Relaxed crystal structures

TiOF2 (C2), relaxed in r2SCAN+rVV10:
{"group": "I2", "cell": {"a": 7.452, "b": 5.027, "c": 5.286, "beta": 86.62}, "sites": [["Ti", "4c", 0.2511, 0, 0.0274], ["O", "4c", 0.1943, 0.213, 0.2983], ["F", "4c", 0.2956, 0.8149, 0.7009], ["F", "2a", 0, 0.9025, 0], ["F", "2b", 0.5, 0.1235, 0]]}

Tl2TaOF5 (Cm), relaxed in r2SCAN+rVV10:
{"group": "Cm", "cell": {"a": 10.559, "b": 5.889, "c": 4.731, "beta": 91.56}, "sites": [["Ta", "2a", 0.015, 0, 0.023], ["Tl", "2a", 0.3295, 0, 0.685], ["Tl", "2a", 0.6837, 0, 0.3243], ["O", "2a", 0.1592, 0, 0.2269], ["F", "2a", 0.8453, 0, 0.7829], ["F", "4b", 0.9267, 0.2342, 0.2305], ["F", "4b", 0.0671, 0.2364, 0.7641]]}

CaYOF3 (P4/nmm), relaxed in r2SCAN+rVV10:
{"group": "P4/nmm", "origin": 2, "cell": {"a": 3.825, "c": 10.849}, "sites": [["Y", "2c", 0.25, 0.25, 0.1061], ["Ca", "2c", 0.25, 0.25, 0.6248], ["O", "2a", 0.75, 0.25, 0], ["F", "4f", 0.75, 0.25, 0.2502], ["F", "2b", 0.75, 0.25, 0.5]]}
